Relaxed structures: Im-3m Na(110) on Fm-3m YSe(100)

12 cells of Na(110) on 9 of YSe(100), with [3-3-1] along [01-3]; the film is strained by +0.7% and −0.8% in the plane and +0.2% along its normal. The learned potential PET-MAD placed the film on the substrate, for up to three pairs of terminations. DFT then relaxed up to 6 Å on each side of the interface, with the rest of the substrate held and the rest of the film rigid, and the same atoms of each slab alone.

The interface (Na48Se45Y45), relaxed in r2SCAN+rVV10:
138
Lattice="4.0599 8.1197 0 -16.2395 4.0599 0 0 0 38.4" pbc="T T F"
Se -6.09 2.028 7.416
Se -2.03 2.028 7.416
Se -14.21 6.088 7.416
Se -10.15 6.087 7.416
Se -6.09 6.088 7.416
Se -2.03 6.087 7.416
Se 2.03 6.088 7.416
Se -10.15 10.147 7.416
Se -6.09 10.147 7.416
Y -12.18 4.057 7.813
Y -8.12 4.057 7.813
Y -4.06 4.057 7.813
Y 0 4.057 7.813
Y -12.18 8.117 7.813
Y -8.12 8.117 7.813
Y -4.06 8.117 7.813
Y 0 8.117 7.813
Y 4.06 8.117 7.813
Y -6.09 2.024 10.39
Y -2.03 2.024 10.39
Y -14.209 6.083 10.39
Y -10.149 6.083 10.39
Y -6.09 6.083 10.39
Y -2.03 6.083 10.39
Y 2.03 6.083 10.39
Y -10.149 10.143 10.39
Y -6.09 10.143 10.39
Se -12.18 4.055 10.535
Se -8.121 4.055 10.535
Se -4.061 4.055 10.535
Se -0.001 4.055 10.535
Se -12.18 8.115 10.535
Se -8.121 8.115 10.535
Se -4.061 8.115 10.535
Se -0.001 8.115 10.535
Se 4.059 8.115 10.535
Y 0 0 13.327
Se -6.09 2.03 13.327
Se -2.03 2.03 13.327
Y -12.18 4.06 13.327
Y -8.12 4.06 13.327
Y -4.06 4.06 13.327
Y 0 4.06 13.327
Se -14.21 6.09 13.327
Se -10.15 6.09 13.327
Se -6.09 6.09 13.327
Se -2.03 6.09 13.327
Se 2.03 6.09 13.327
Y -12.18 8.12 13.327
Y -8.12 8.12 13.327
Y -4.06 8.12 13.327
Y 0 8.12 13.327
Se -10.15 10.15 13.327
Se -6.09 10.15 13.327
Se -12.179 4.058 16.141
Se -8.117 4.061 16.141
Se -12.181 8.122 16.142
Se -8.118 8.121 16.148
Se -4.056 8.119 16.147
Se -0.001 0.001 16.152
Se -4.056 4.061 16.153
Se 0.001 4.06 16.152
Se 0.002 8.12 16.152
Y -6.086 2.03 16.313
Y -2.029 2.031 16.335
Y -14.209 6.09 16.293
Y -10.149 6.091 16.278
Y -6.085 6.09 16.312
Y -2.026 6.089 16.346
Y 2.029 6.092 16.341
Y -6.086 10.149 16.309
Y -10.151 10.151 16.333
Y -12.162 4.052 18.904
Y -8.122 4.069 18.906
Y -4.067 4.072 18.929
Y 0.003 4.059 18.926
Y -12.184 8.115 18.905
Y -8.127 8.129 18.917
Y -4.057 8.131 18.913
Y 0.007 8.121 18.924
Y -12.161 12.164 18.924
Se -6.086 2.037 19.24
Se -14.202 6.081 19.204
Se -10.151 6.095 19.18
Se -6.094 6.1 19.245
Se -6.081 10.149 19.243
Se -2.022 2.03 19.286
Se -2.03 6.092 19.309
Se 2.031 6.09 19.297
Se -10.146 10.149 19.298
Na -5.224 1.61 22.132
Na -9.16 2.379 22.118
Na -2.233 3.761 22.115
Na -6.381 4.981 22.1
Na -10.459 5.89 22.081
Na 0.4 6.136 22.14
Na -14.465 6.747 22.087
Na -1.276 0.557 22.266
Na -13.328 3.39 22.268
Na -3.517 6.995 22.328
Na -11.884 9.414 22.279
Na -7.702 8.243 22.579
Na -0.318 3.324 25.138
Na -4.364 4.325 25.114
Na -8.428 5.347 25.145
Na -12.511 6.372 25.144
Na -3.11 0.965 25.216
Na -7.115 1.969 25.195
Na -11.164 2.996 25.186
Na -15.285 4.02 25.19
Na 2.348 5.698 25.24
Na -1.624 6.693 25.259
Na -5.654 7.704 25.292
Na -9.855 8.749 25.283
Na -1.009 0.451 28.165
Na -5.069 1.466 28.165
Na -9.129 2.481 28.165
Na -13.188 3.496 28.165
Na -2.362 3.834 28.165
Na -6.422 4.849 28.165
Na -10.482 5.864 28.165
Na 0.345 6.203 28.165
Na -14.542 6.879 28.165
Na -3.715 7.218 28.165
Na -7.775 8.233 28.165
Na -11.835 9.248 28.165
Na -3.038 0.963 31.126
Na -7.098 1.978 31.126
Na -11.158 2.993 31.126
Na -0.332 3.331 31.126
Na -15.218 4.008 31.126
Na -4.392 4.346 31.126
Na -8.452 5.361 31.126
Na 2.375 5.699 31.126
Na -12.511 6.376 31.126
Na -1.685 6.714 31.126
Na -5.745 7.729 31.126
Na -9.805 8.744 31.126

The strained slab of Im-3m Na(110) alone (Na48), relaxed in r2SCAN+rVV10:
48
Lattice="4.0599 8.1197 0 -16.2395 4.0599 0 0 0 22.4" pbc="T T F"
Na -1.008 0.456 6.718
Na -9.108 2.44 6.726
Na -13.185 3.498 6.72
Na -2.367 3.845 6.745
Na -6.435 4.861 6.729
Na -10.465 5.856 6.724
Na -5.059 1.469 6.756
Na 0.353 6.204 6.754
Na -14.547 6.868 6.757
Na -3.684 7.188 6.777
Na -7.78 8.231 6.836
Na -11.826 9.238 6.789
Na -3.02 0.963 9.71
Na -7.091 1.986 9.708
Na -11.154 2.987 9.69
Na -0.345 3.338 9.705
Na -15.23 4.014 9.688
Na -4.392 4.35 9.706
Na -8.447 5.371 9.704
Na 2.363 5.685 9.724
Na -12.495 6.367 9.704
Na -1.673 6.731 9.728
Na -5.717 7.732 9.727
Na -9.811 8.754 9.743
Na -1.006 0.455 12.656
Na -5.066 1.47 12.656
Na -9.126 2.485 12.656
Na -13.186 3.5 12.656
Na -2.359 3.838 12.656
Na -6.419 4.853 12.656
Na -10.479 5.868 12.656
Na 0.347 6.207 12.656
Na -14.539 6.883 12.656
Na -3.712 7.221 12.656
Na -7.772 8.236 12.656
Na -11.832 9.252 12.656
Na -3.036 0.967 15.617
Na -7.096 1.982 15.617
Na -11.155 2.997 15.617
Na -0.329 3.335 15.617
Na -15.215 4.011 15.617
Na -4.389 4.35 15.617
Na -8.449 5.365 15.617
Na 2.377 5.703 15.617
Na -12.509 6.38 15.617
Na -1.682 6.718 15.617
Na -5.742 7.733 15.617
Na -9.802 8.748 15.617
